Relaxed point defects in In3AsSe3 (Cm)

Each is one defect in a periodic cell, named by the atoms that it adds and removes. Nearby atoms may have rearranged, and its site needn't be the most stable one. Unless it was free, the lattice is the bulk crystal's, which may come from another functional.

One In vacancy (As8In23Se24, charge +1), loosely relaxed in r2SCAN+rVV10:
55
Lattice="1.1814 8.3018 -7.1246 1.1814 -8.3018 -7.1246 -13.8412 0 0.153" pbc="T T T"
Se 0.818 0.011 -12.034
Se -5.943 -2.074 -11.784
Se -5.952 2.029 -11.783
In 1.653 -1.958 -10.68
In 1.659 1.974 -10.673
In -5.109 -4.191 -10.476
In -5.107 4.147 -10.474
In -5.029 -0.018 -10.421
Se -9.557 -2.07 -10.291
Se -9.555 2.077 -10.254
Se -2.497 -4.195 -10.226
Se -2.448 0.006 -10.182
Se -2.49 4.2 -10.221
In -9.096 -4.193 -8.801
In -9.046 -0.002 -8.685
In -9.097 4.198 -8.743
In -2.317 6.357 -8.655
In -2.327 -6.354 -8.639
As 0.438 -6.379 -8.586
In -2.12 -2.116 -8.556
As 0.446 6.391 -8.582
In -2.112 2.104 -8.548
As -6.514 -4.17 -8.289
As 0.516 -2.189 -8.347
As -6.459 -0.034 -8.256
As 0.528 2.192 -8.334
As -6.506 4.1 -8.281
In -12.5 0 -6.975
In -5.795 -6.275 -6.935
In -12.479 -4.331 -6.936
In -5.666 -2.113 -6.901
In -5.655 2.026 -6.895
In -12.487 4.344 -6.927
In -5.785 6.195 -6.932
Se -10.047 -4.967 -6.548
Se -10.055 4.909 -6.483
Se -10.048 -0.124 -6.371
Se -3.326 6.444 -6.358
Se -3.324 -6.195 -6.343
Se -3.22 -2.049 -6.289
Se -3.218 2.245 -6.287
Se -0.332 0.001 -5.077
Se -0.297 -4.281 -5.038
Se -0.323 4.298 -5.041
Se -7.264 -2.177 -4.777
Se -7.27 2.128 -4.786
In 0.473 -2.138 -3.782
In 0.457 2.154 -3.793
Se -10.771 2.132 -3.462
Se -10.763 -2.132 -3.405
In -6.74 -0.019 -3.349
Se -4.081 0.014 -3.212
In -10.678 0.024 -1.836
As -8.082 -0.033 -1.064
Se -13.258 0.013 -0.465

One In vacancy (As8In23Se24, charge -1), loosely relaxed in r2SCAN+rVV10:
55
Lattice="1.1814 8.3018 -7.1246 1.1814 -8.3018 -7.1246 -13.8412 0 0.153" pbc="T T T"
Se 0.971 0.051 -12.193
Se -6.063 1.884 -11.965
Se -5.965 -2.251 -11.835
In 1.646 -1.913 -10.728
In 1.584 2.031 -10.719
In -5.37 4.02 -10.564
In -4.974 -4.294 -10.486
In -5.16 -0.122 -10.518
Se -2.777 3.92 -10.46
Se -9.554 -1.973 -10.324
Se -2.563 -0.197 -10.317
Se -9.627 2.136 -10.256
Se -2.386 -4.416 -10.148
In -9.035 -4.088 -8.799
In -2.268 5.938 -8.793
In -9.15 0.056 -8.659
In -2.212 1.946 -8.745
In -9.292 4.247 -8.686
In -2.118 -2.232 -8.615
As 0.495 -2.06 -8.381
As 0.385 2.192 -8.403
As 0.825 -6.292 -8.342
As -6.432 -4.21 -8.325
As -6.536 -0.072 -8.307
As -6.687 4.054 -8.325
As 0.181 6.608 -8.323
Se -11.43 -7.831 -7.226
In 1.062 4.458 -7.192
In -5.667 -6.33 -6.991
In -5.697 2.016 -6.99
In -5.839 6.143 -7.03
In -5.657 -2.129 -6.94
In -12.606 0.101 -6.92
In -12.405 -4.08 -6.844
Se -3.396 6.187 -6.51
Se -3.21 -6.382 -6.351
Se -9.912 -4.167 -6.426
Se -3.242 2.07 -6.439
Se -10.298 4.678 -6.415
Se -3.207 -2.103 -6.336
Se -10.137 0.113 -6.336
Se -0.246 -4.106 -4.963
Se -0.301 0.097 -4.926
Se -0.379 4.278 -4.94
Se -7.253 -2.142 -4.809
Se -7.175 2.05 -4.783
In 0.574 2.227 -3.669
In 0.314 -2.022 -3.41
Se -10.646 2.256 -3.442
Se -10.871 -2.017 -3.254
In -6.537 -0.069 -3.333
Se -3.937 -0.143 -3.206
In -10.596 0.193 -1.757
In -3.148 1.659 -1.423
As -7.989 -0.034 -1.139

One In vacancy (As8In23Se24, charge -3), loosely relaxed in r2SCAN+rVV10:
55
Lattice="1.1814 8.3018 -7.1246 1.1814 -8.3018 -7.1246 -13.8412 0 0.153" pbc="T T T"
In -11.464 -0.006 -14.06
Se -9.016 0.02 -13.468
Se 0.876 -0.006 -12.018
Se -6.005 -1.983 -11.856
Se -6.008 1.984 -11.861
In 1.674 -2.077 -10.593
In 1.675 2.069 -10.594
Se -2.686 -4.158 -10.368
Se -2.803 -0.003 -10.381
Se -2.688 4.154 -10.369
Se -9.586 -2.097 -10.251
Se -9.586 2.092 -10.252
As -6.335 -0.007 -8.894
In -2.377 -1.96 -8.806
In -2.377 1.959 -8.809
In -2.329 -6.194 -8.74
In -2.33 6.191 -8.737
In -9.094 -4.16 -8.636
In -8.921 -0.001 -8.614
In -9.094 4.156 -8.635
As 0.309 -6.231 -8.413
As -6.506 -4.174 -8.351
As 0.281 -2.088 -8.403
As 0.282 2.078 -8.404
As -6.505 4.159 -8.354
As 0.307 6.218 -8.412
In -5.759 -1.9 -7.187
In -5.756 1.888 -7.187
In -12.625 -4.141 -6.95
In -12.596 -0.004 -6.999
In -5.77 -6.198 -6.854
In -12.624 4.13 -6.948
In -5.774 6.189 -6.856
Se -3.318 -2.174 -6.464
Se -3.317 2.185 -6.468
Se -3.254 -6.277 -6.41
Se -10.154 0.019 -6.382
Se -3.258 6.295 -6.41
Se -10.182 -4.229 -6.348
Se -10.182 4.262 -6.348
Se -0.301 -4.16 -4.907
Se -7.223 -2.024 -4.918
Se -0.282 -0.005 -4.942
Se -7.218 2.024 -4.917
Se -0.301 4.15 -4.907
In -6.506 -4.186 -3.573
In -6.504 4.187 -3.567
In 0.484 -2.074 -3.507
In -6.469 0 -3.454
In 0.484 2.067 -3.508
Se -10.762 -2.063 -3.153
Se -3.852 -0.003 -3.237
Se -10.761 2.059 -3.155
In -10.29 -0.001 -1.5
As -7.699 -0.004 -1.158

One In vacancy (As8In23Se24, charge -2, atomic moments summing to 0.6 μB), loosely relaxed in r2SCAN+rVV10:
55
Lattice="1.1814 8.3018 -7.1246 1.1814 -8.3018 -7.1246 -13.8412 0 0.153" pbc="T T T"
Se 0.941 0.022 -12.178
Se -6.095 1.966 -11.996
Se -6.041 -2.142 -11.937
In 1.586 -1.943 -10.702
In 1.559 2.005 -10.71
In -5.116 -4.199 -10.555
In -5.212 -0.061 -10.563
In -5.328 4.071 -10.588
Se -2.736 4.006 -10.422
Se -2.545 -4.258 -10.275
Se -9.598 -2.008 -10.334
Se -2.62 -0.108 -10.343
Se -9.631 2.109 -10.325
In -9.13 -4.117 -8.766
In -2.174 6.057 -8.768
In -2.164 -2.166 -8.676
In -9.197 0.037 -8.71
In -2.205 2.006 -8.74
In -9.262 4.198 -8.738
In -1.952 -6.407 -8.597
As -6.516 -4.177 -8.36
As 0.442 -2.127 -8.358
As 0.39 2.13 -8.377
As -6.647 4.099 -8.354
As -6.573 -0.044 -8.343
As 0.311 6.57 -8.253
As 0.806 -6.589 -8.141
In 1.108 4.367 -7.144
In -5.772 6.19 -7.054
Se -10.975 -7.915 -6.951
In -5.69 -6.275 -7.03
In -5.692 -2.111 -6.992
In -5.721 2.041 -7.02
In -12.499 -4.259 -6.916
In -12.638 0.02 -6.89
Se -3.339 6.11 -6.491
Se -3.262 -6.358 -6.393
Se -10.024 -3.93 -6.415
Se -3.246 -2.106 -6.391
Se -10.156 0.199 -6.384
Se -3.271 2.016 -6.447
Se -10.233 4.423 -6.426
Se -0.263 -4.133 -4.941
Se -0.278 0.058 -4.865
Se -0.319 4.179 -4.875
Se -7.245 -2.105 -4.835
Se -7.212 2.065 -4.825
In 0.352 -2.07 -3.387
In -6.447 -0.028 -3.399
In 0.525 2.149 -3.439
Se -10.669 2.2 -3.368
Se -10.826 -2.043 -3.266
Se -3.875 -0.08 -3.196
In -10.486 0.116 -1.686
As -7.874 -0.017 -1.211

One As vacancy (As7In24Se24, charge -1), loosely relaxed in r2SCAN+rVV10:
55
Lattice="1.1814 8.3018 -7.1246 1.1814 -8.3018 -7.1246 -13.8412 0 0.153" pbc="T T T"
In -11.434 0.055 -14.044
Se -8.983 0.066 -13.459
Se -6.093 -2.19 -12.002
Se 0.936 -0.028 -11.985
Se -5.948 1.846 -11.827
Se -2.551 -0.156 -10.565
In 1.473 2.126 -10.557
In -11.758 -1.926 -10.423
Se -2.722 4.03 -10.339
In -5.246 -0.353 -10.24
Se -9.776 2.138 -10.218
Se -9.213 -1.762 -9.946
In -1.964 -2.241 -9.044
In -2.531 1.842 -8.814
In -9.287 4.363 -8.847
In -2.245 -6.267 -8.742
In -2.321 6.147 -8.717
As -6.687 4.235 -8.584
As 0.581 -2.094 -8.464
As 0.375 -6.157 -8.374
In -8.944 -3.992 -8.446
As 0.29 6.274 -8.382
In -8.986 0.405 -8.262
As 0.084 2.1 -8.327
As -6.332 -3.946 -8.154
In -5.146 -1.435 -7.469
In -6.644 1.844 -7.417
In 1.089 0.045 -7.06
In 1.173 4.169 -7.11
In -5.758 6.149 -7.017
In -5.677 -6.222 -6.944
In -12.518 -4.132 -6.844
Se -4.141 1.27 -6.823
Se -2.94 -2.48 -6.723
Se -10.193 4.239 -6.479
Se -3.212 -6.606 -6.437
Se -3.327 5.699 -6.446
Se -10.086 -4.096 -6.178
Se -10.37 0.166 -6.139
Se -6.872 -1.964 -5.256
Se -0.35 -4.086 -4.917
Se -0.455 0.181 -4.882
Se -7.396 2.069 -4.789
Se -0.118 4.329 -4.803
In -6.485 -4.117 -3.691
In 0.337 -1.945 -3.54
In -6.479 -0.029 -3.546
In 0.567 2.174 -3.463
Se -3.814 3.93 -3.418
In -6.466 4.078 -3.421
Se -10.895 -1.845 -3.27
Se -3.862 -0.095 -3.214
Se -10.688 2.287 -3.036
In -10.326 0.108 -1.521
As -7.709 -0.014 -1.232

One As vacancy (As7In24Se24, charge -3), relaxed in r2SCAN+rVV10:
55
Lattice="1.1814 8.3018 -7.1246 1.1814 -8.3018 -7.1246 -13.8412 0 0.153" pbc="T T T"
In 2.35 -0.01 -14.233
Se -9.045 0.004 -13.483
Se 0.83 -0.005 -12.067
Se -6.042 -2.064 -11.942
Se -6.022 2.019 -11.909
In 1.643 -2.103 -10.669
In 1.686 2.073 -10.663
In -5.331 4.116 -10.554
In -5.338 -4.09 -10.497
Se -2.568 0 -10.459
Se -2.696 -4.131 -10.422
Se -9.652 -2.17 -10.435
Se -9.607 2.107 -10.405
Se -2.689 4.138 -10.43
In -5.452 -0.049 -10.07
In -2.3 -6.204 -8.823
In -2.271 -2.002 -8.805
In -8.582 -0.069 -8.753
In -2.263 2.012 -8.819
In -2.293 6.207 -8.825
In -9.15 -4.076 -8.719
In -9.14 4.03 -8.7
As 0.316 -6.233 -8.456
As 0.323 6.209 -8.455
As 0.338 -2.075 -8.426
As 0.35 2.057 -8.436
As -6.572 -3.798 -8.203
As -6.543 3.831 -8.242
In -5.752 -1.34 -7.088
In -5.772 -6.031 -6.955
In -12.638 -4.151 -6.964
In -12.507 -0.008 -6.981
In -12.634 4.128 -6.959
In -5.761 6.048 -6.964
In -5.699 1.516 -6.943
Se -3.367 -2.246 -6.554
Se -3.28 -6.272 -6.498
Se -10.077 0.007 -6.524
Se -3.271 2.313 -6.528
Se -3.273 6.313 -6.501
Se -10.187 -4.248 -6.41
Se -10.181 4.251 -6.402
Se -0.274 -0.021 -4.952
Se -0.357 4.096 -4.954
Se -0.34 -4.134 -4.945
Se -7.223 -2.065 -4.795
Se -7.248 2.097 -4.735
In 0.529 -2.085 -3.542
In 0.515 2.056 -3.546
In -6.553 -0.003 -3.361
Se -3.907 0.002 -3.306
Se -10.716 -2.098 -3.16
Se -10.729 2.048 -3.168
In -10.331 -0.019 -1.523
As -7.748 0.005 -1.061

One As vacancy (As7In24Se24, charge -2, atomic moments summing to 0.6 μB), relaxed in r2SCAN+rVV10:
55
Lattice="1.1814 8.3018 -7.1246 1.1814 -8.3018 -7.1246 -13.8412 0 0.153" pbc="T T T"
Se -9.066 0.028 -13.439
Se 0.776 -0.013 -12.102
Se -6.102 -2.149 -11.973
Se -6.073 2.064 -11.929
In 1.6 -2.117 -10.728
In 1.582 2.099 -10.725
Se -9.68 2.238 -10.563
In -5.298 -4.093 -10.461
Se -9.661 -2.221 -10.545
In -5.292 4.09 -10.509
Se -2.665 -4.085 -10.333
Se -2.661 4.084 -10.336
In -5.793 -0.08 -10.187
Se -2.951 0.002 -10.218
In -8.672 0.022 -9.277
In -2.283 -6.216 -8.798
In -2.286 6.215 -8.799
In -9.127 -4.017 -8.682
In -2.285 -2.003 -8.656
In -9.134 4.022 -8.693
In -2.298 2.01 -8.649
As 0.342 -6.247 -8.502
As 0.34 6.224 -8.505
As 0.369 -2.022 -8.445
As 0.357 1.993 -8.439
As -6.542 -3.802 -8.169
As -6.542 3.792 -8.221
In 1.176 -4.152 -7.166
In 1.176 4.126 -7.174
In -12.231 -0.014 -7.083
In 1.161 8.289 -7.121
In -5.74 6.016 -6.953
In -5.746 -6.053 -6.933
In -5.703 -1.439 -6.943
Se -9.704 0.039 -6.882
In -5.745 1.492 -6.863
Se -3.259 -6.282 -6.47
Se -3.262 6.296 -6.471
Se -10.224 -4.059 -6.406
Se -3.318 -2.248 -6.37
Se -3.332 2.282 -6.364
Se -10.222 4.117 -6.415
Se -0.012 -0.005 -5.068
Se -0.379 -4.098 -4.998
Se -0.371 4.082 -4.999
Se -7.22 -2.082 -4.734
Se -7.262 2.088 -4.673
In 0.563 -2.089 -3.582
In 0.567 2.077 -3.579
In -6.539 -0.007 -3.305
Se -3.897 -0.002 -3.288
Se -10.69 -2.078 -3.104
Se -10.687 2.084 -3.098
In -10.318 0.001 -1.464
As -7.735 -0.014 -1.012

One Se vacancy (As8In24Se23, charge +2), relaxed in r2SCAN+rVV10:
55
Lattice="1.1814 8.3018 -7.1246 1.1814 -8.3018 -7.1246 -13.8412 0 0.153" pbc="T T T"
In -11.365 -0.102 -13.979
Se -8.919 -0.283 -13.405
Se 0.801 -0.136 -12.068
Se -6.087 2.08 -11.926
Se -5.589 -1.795 -11.715
In 1.706 -2.17 -10.681
In 1.5 2.011 -10.676
In -5.118 -4.045 -10.459
In -4.721 0.391 -10.375
Se -9.739 2.089 -10.386
Se -9.534 -2.115 -10.319
Se -2.522 -4.244 -10.178
In -2.524 1.899 -9.282
In -9.22 0.049 -8.757
In -9.435 4.167 -8.723
In -2.102 -6.393 -8.591
In -9.092 -4.123 -8.633
As -6.578 0.105 -8.474
As 0.042 1.949 -8.517
As -6.812 4.252 -8.447
As 0.342 6.183 -8.425
As 0.503 -6.304 -8.329
As -6.466 -4.063 -8.257
In -2.011 -2.54 -8.294
As 0.538 -2.177 -8.336
In 1.002 4.006 -7.152
In 1.174 0.034 -7.093
In -6.004 2.21 -7.088
In -5.755 -1.886 -7.024
In -5.874 6.192 -7.027
In -5.683 -6.146 -6.905
In -12.433 -4.244 -6.814
Se -3.398 2.863 -6.786
Se -3.332 5.273 -6.689
Se -3.294 -1.217 -6.62
Se -10.195 -0.003 -6.427
Se -10.385 3.959 -6.401
Se -3.21 -6.236 -6.315
Se -9.982 -4.316 -6.276
Se -0.334 -4.15 -4.974
Se -7.327 -1.889 -4.897
Se -0.345 0.034 -4.919
Se -0.357 4.045 -4.867
Se -7.219 2.25 -4.756
Se -3.956 -4.115 -3.6
In -6.598 -4.02 -3.553
In 0.454 -2.067 -3.565
In -6.463 0.097 -3.44
In -13.257 2.024 -3.332
Se -10.796 -2.035 -3.205
Se -3.854 -0.008 -3.201
Se -10.658 2.059 -3.121
In -3.355 -2.257 -1.898
In -10.333 -0.014 -1.479
As -7.682 0.077 -1.152

One Se vacancy (As8In24Se23, charge -2), relaxed in r2SCAN+rVV10:
55
Lattice="1.1814 8.3018 -7.1246 1.1814 -8.3018 -7.1246 -13.8412 0 0.153" pbc="T T T"
In -10.477 0.021 -13.434
Se 0.683 -0.003 -12.062
Se -6.015 -2.074 -12.001
Se -6.019 2.067 -11.998
In 1.517 -2.012 -10.681
In 1.518 2.009 -10.68
In -5.211 -4.153 -10.582
In -5.233 -0.002 -10.584
In -5.211 4.147 -10.58
Se -9.68 -2.056 -10.387
Se -2.637 0.001 -10.368
Se -9.68 2.047 -10.379
Se -2.608 -4.173 -10.342
Se -2.608 4.17 -10.339
In -9.225 -4.214 -8.851
In -9.236 -0.006 -8.762
In -9.223 4.203 -8.833
In -2.076 -6.275 -8.7
In -2.238 -2.083 -8.722
In -2.233 2.083 -8.718
In -2.07 6.276 -8.699
As -6.611 -4.159 -8.393
As 0.359 -2.094 -8.355
As -6.621 -0.004 -8.385
As 0.364 2.103 -8.351
As -6.606 4.152 -8.386
As 0.504 -6.511 -8.253
As 0.511 6.517 -8.255
In -5.73 -6.294 -7.125
In 1.161 -4.267 -7.121
In 1.162 4.279 -7.111
In -5.722 6.291 -7.122
In -5.763 -2.089 -7.047
In -5.762 2.081 -7.045
In -12.65 0.004 -6.864
Se -3.296 -6.167 -6.476
Se -10.165 -4.375 -6.498
Se -10.164 4.371 -6.48
Se -3.287 6.19 -6.473
Se -3.316 -2.024 -6.44
Se -10.155 -0.009 -6.413
Se -3.313 2.044 -6.438
Se -0.366 -4.164 -4.924
Se -0.315 -0.005 -4.872
Se -0.37 4.156 -4.919
Se -7.226 -2.079 -4.837
Se -7.227 2.07 -4.837
In 0.468 -2.123 -3.455
In 0.468 2.115 -3.452
Se -10.773 -2.165 -3.425
In -6.422 -0.003 -3.385
Se -10.774 2.143 -3.432
Se -3.814 -0.002 -3.247
In -10.768 -0.014 -1.503
As -7.95 -0.006 -1.284

One Se vacancy (As8In24Se23, charge -4), relaxed in r2SCAN+rVV10:
55
Lattice="1.1814 8.3018 -7.1246 1.1814 -8.3018 -7.1246 -13.8412 0 0.153" pbc="T T T"
In -11.458 0.003 -13.285
Se -8.805 -0.003 -13.318
Se -6.047 -2.085 -12.007
Se -6.034 2.096 -11.995
In 1.583 -1.8 -11.253
In 1.612 1.787 -11.245
In -5.271 -4.152 -10.571
In -5.283 0.001 -10.596
In -5.254 4.164 -10.562
Se -2.678 -4.16 -10.331
Se -2.688 0.006 -10.349
Se -2.662 4.176 -10.321
Se -9.562 -2.109 -10.18
Se -9.548 2.103 -10.175
In -2.1 -6.239 -8.73
In -2.109 -2.066 -8.726
As 0.492 -2.055 -8.722
In -2.101 2.078 -8.723
As 0.5 2.057 -8.727
In -2.086 6.261 -8.715
In -9.265 -4.136 -8.568
In -9.227 -0.005 -8.638
In -9.259 4.137 -8.567
As 0.457 -6.455 -8.304
As -6.604 -4.19 -8.326
As -6.586 -0.004 -8.347
As -6.597 4.186 -8.322
As 0.476 6.452 -8.301
In 1.066 -4.127 -7.213
In 1.194 0.003 -7.233
In 1.078 4.124 -7.207
In -5.685 -2.091 -7.059
In -5.684 2.085 -7.059
In -5.663 -6.26 -7.037
In -5.655 6.256 -7.033
Se -3.241 -2.099 -6.451
Se -3.24 2.102 -6.451
Se -3.219 -6.269 -6.433
Se -3.211 6.277 -6.423
Se -10.313 -4.162 -6.283
Se -10.205 0 -6.312
Se -10.301 4.167 -6.278
Se -0.412 -4.064 -5.017
Se -0.282 -0.001 -5.034
Se -0.416 4.031 -5.024
Se -7.224 -2.082 -4.881
Se -7.222 2.076 -4.88
In 0.374 -2.08 -3.546
In -6.419 -0.002 -3.464
In 0.38 2.068 -3.535
Se -3.824 0.002 -3.252
Se -10.809 -2.081 -3.083
Se -10.809 2.069 -3.078
In -10.46 -0.007 -1.455
As -7.781 -0.006 -1.244

One Se vacancy (As8In24Se23, charge -1, atomic moments summing to 0.6 μB), relaxed in r2SCAN+rVV10:
55
Lattice="1.1814 8.3018 -7.1246 1.1814 -8.3018 -7.1246 -13.8412 0 0.153" pbc="T T T"
In -10.73 0.004 -13.959
Se 1.028 -0.002 -12.194
Se -6.043 -2.069 -11.966
Se -6.046 2.062 -11.966
In 1.616 -2.057 -10.71
In 1.619 2.053 -10.709
In -5.243 -4.16 -10.571
In -5.223 -0.002 -10.57
In -5.244 4.153 -10.569
Se -2.62 -0.001 -10.365
Se -2.642 -4.176 -10.336
Se -9.609 -2.088 -10.305
Se -9.607 2.084 -10.296
Se -2.643 4.174 -10.335
In -9.196 -4.228 -8.757
In -2.187 -6.279 -8.704
In -2.241 -2.087 -8.722
In -9.192 -0.004 -8.696
In -2.238 2.086 -8.721
In -9.195 4.225 -8.743
In -2.183 6.279 -8.704
As 0.418 -6.401 -8.37
As 0.374 -2.075 -8.423
As 0.378 2.077 -8.422
As 0.421 6.4 -8.369
As -6.587 -4.167 -8.348
As -6.578 -0.006 -8.35
As -6.585 4.157 -8.342
In 1.168 -4.226 -7.16
In 1.168 4.229 -7.153
In -5.721 -6.275 -7.049
In -5.735 -2.089 -7.01
In -5.734 2.077 -7.009
In -5.715 6.267 -7.046
In -12.631 0.001 -6.905
Se -3.278 -6.217 -6.42
Se -10.201 -4.484 -6.442
Se -3.28 -2.046 -6.422
Se -10.162 -0.01 -6.365
Se -3.278 2.074 -6.421
Se -10.202 4.483 -6.426
Se -3.272 6.249 -6.418
Se -0.357 -4.169 -4.97
Se -0.362 4.161 -4.967
Se -0.341 -0.006 -4.936
Se -7.27 -2.093 -4.844
Se -7.27 2.083 -4.844
In 0.451 -2.112 -3.534
In 0.449 2.105 -3.535
In -6.521 -0.003 -3.4
Se -10.781 -2.088 -3.306
Se -10.782 2.077 -3.312
Se -3.902 -0.002 -3.243
In -10.661 -0.005 -1.443
As -7.932 -0.007 -1.203

One Se vacancy (As8In24Se23, charge -3, atomic moments summing to 0.6 μB), relaxed in r2SCAN+rVV10:
55
Lattice="1.1814 8.3018 -7.1246 1.1814 -8.3018 -7.1246 -13.8412 0 0.153" pbc="T T T"
In -11.563 -0.008 -13.281
Se -8.935 0.021 -13.312
Se -6.042 -2.097 -11.979
Se -6.046 2.096 -11.973
In 1.683 -1.905 -11.28
In 1.677 1.887 -11.271
In -5.295 0 -10.571
In -5.267 -4.168 -10.547
In -5.26 4.165 -10.542
Se -2.698 0.004 -10.385
Se -2.672 -4.186 -10.35
Se -2.665 4.187 -10.347
Se -9.525 -2.111 -10.193
Se -9.526 2.112 -10.185
In -2.116 -2.069 -8.773
As 0.492 -2.049 -8.783
As 0.49 2.05 -8.772
In -2.117 2.074 -8.765
In -2.13 -6.241 -8.709
In -2.114 6.249 -8.713
In -9.247 -4.141 -8.571
In -9.229 0.002 -8.636
In -9.244 4.144 -8.564
As 0.437 -6.422 -8.294
As -6.592 -4.189 -8.303
As -6.593 -0.005 -8.324
As -6.587 4.183 -8.298
As 0.453 6.415 -8.31
In 1.184 0 -7.266
In 1.093 -4.092 -7.235
In 1.095 4.091 -7.23
In -5.666 -6.26 -7.004
In -5.667 -2.086 -7.045
In -5.668 2.077 -7.045
In -5.648 6.251 -7
Se -3.211 -2.083 -6.482
Se -3.214 2.103 -6.476
Se -3.218 -6.258 -6.407
Se -3.198 6.286 -6.408
Se -10.306 -4.142 -6.29
Se -10.233 0.001 -6.322
Se -10.304 4.166 -6.283
Se -0.398 -4.011 -5.042
Se -0.286 -0.001 -5.044
Se -0.399 3.991 -5.033
Se -7.213 -2.08 -4.866
Se -7.216 2.069 -4.866
In 0.406 -2.051 -3.541
In 0.407 2.034 -3.522
In -6.455 -0.004 -3.423
Se -3.859 0.002 -3.232
Se -10.795 -2.07 -3.078
Se -10.797 2.061 -3.078
In -10.484 -0.005 -1.425
As -7.806 -0.01 -1.194

One interstitial In atom (As8In25Se24, charge +1), relaxed in r2SCAN+rVV10:
57
Lattice="1.1814 8.3018 -7.1246 1.1814 -8.3018 -7.1246 -13.8412 0 0.153" pbc="T T T"
In -11.343 0.014 -13.998
Se -8.889 0.145 -13.501
Se 0.852 -0.015 -12.066
Se -6.208 1.957 -12.054
Se -6.108 -2.092 -12.031
In 1.663 -2.095 -10.672
In -5.243 -0.024 -10.669
In 1.554 2.068 -10.634
Se -2.68 -4.155 -10.434
Se -9.682 2.089 -10.369
Se -9.582 -2.095 -10.346
Se -2.648 0.14 -10.292
Se -2.599 4.154 -9.716
In -2.189 -2.064 -8.894
In -9.235 0.026 -8.752
In -9.209 -4.153 -8.672
In -9.105 4.151 -8.749
As -6.462 4.149 -8.638
As -6.627 0.103 -8.484
As 0.378 -6.252 -8.41
As 0.374 -2.061 -8.411
As -6.567 -4.156 -8.349
In -2.194 1.956 -8.346
As 0.415 2.046 -8.305
As 0.416 6.246 -8.304
In -2.193 6.355 -8.345
In -5.923 -6.366 -7.1
In -5.933 -1.94 -7.106
In -5.766 2.162 -7.1
In -5.765 6.137 -7.098
In -12.659 -4.156 -6.934
In -12.528 -0.026 -6.874
In -12.514 4.146 -6.886
Se -3.326 -6.518 -6.565
Se -3.335 -1.778 -6.574
Se -10.073 -0.077 -6.371
Se -10.043 4.186 -6.399
Se -10.206 -4.116 -6.349
Se -3.432 1.832 -6.16
Se -3.431 6.465 -6.159
In -3.917 -4.148 -5.497
Se -0.327 4.145 -4.96
Se -0.439 -4.154 -4.942
Se -7.391 -1.957 -4.929
Se -0.33 0.004 -4.94
Se -7.291 2.092 -4.909
In -6.281 -4.15 -3.857
In 0.377 -2.075 -3.508
In -6.422 0.027 -3.548
In 0.484 2.087 -3.547
In -6.499 4.15 -3.513
Se -10.86 -2.089 -3.246
Se -3.828 -0.138 -3.168
Se -10.761 2.094 -3.223
In -3.366 2.061 -1.765
In -10.41 -0.027 -1.627
As -7.801 -0.107 -1.359

One interstitial In atom (As8In25Se24, charge +3), loosely relaxed in r2SCAN+rVV10:
57
Lattice="1.1814 8.3018 -7.1246 1.1814 -8.3018 -7.1246 -13.8412 0 0.153" pbc="T T T"
Se -8.935 0.368 -13.505
Se 0.87 -0.052 -12.064
Se -6.078 -2.031 -12.019
Se -6.063 2.091 -11.993
In 1.723 -2.118 -10.681
In -5.246 0.004 -10.614
In 1.724 1.92 -10.594
Se -2.629 -4.104 -10.47
Se -9.52 -1.999 -10.357
Se -2.623 0.035 -10.434
Se -9.546 2.169 -10.342
Se -2.726 4.189 -10.211
In -2.093 -2.046 -8.917
In -9.162 -4.086 -8.712
In -9.165 0.052 -8.704
In -2.161 1.952 -8.659
In -9.202 4.213 -8.658
As 0.444 -6.395 -8.425
As -6.527 -4.113 -8.393
As 0.448 -2.163 -8.409
As -6.543 0.08 -8.383
As 0.421 1.955 -8.375
As 0.402 6.109 -8.387
As -6.576 4.187 -8.342
In -5.831 -6.214 -7.067
In -12.498 -4.31 -7.053
In -5.834 -2.015 -7.064
In -5.689 2.128 -7.023
In -5.699 6.254 -7.033
In -12.519 -0.129 -6.878
In -12.575 4.012 -6.88
In -12.524 8.126 -6.871
Se -3.237 -6.405 -6.545
Se -3.24 -1.817 -6.53
Se -10.131 -3.81 -6.385
Se -10.097 0.321 -6.371
Se -3.24 2.121 -6.403
Se -3.247 6.364 -6.412
Se -10.163 4.505 -6.344
In -2.723 -4.118 -5.465
Se -0.312 0.001 -4.951
Se -0.128 -4.167 -4.899
Se -7.25 -1.998 -4.866
Se -7.259 2.133 -4.895
Se -0.34 4.132 -4.934
In 0.537 2.084 -3.567
In -6.567 -4.103 -3.497
In 0.541 -1.937 -3.458
In -6.432 0.097 -3.49
In -6.439 4.203 -3.532
Se -3.809 0.048 -3.333
Se -10.721 -2 -3.213
Se -10.707 2.168 -3.24
In -3.272 2.135 -1.813
In -10.354 0.087 -1.588
In -3.343 -1.853 -1.55
As -7.738 0.002 -1.266
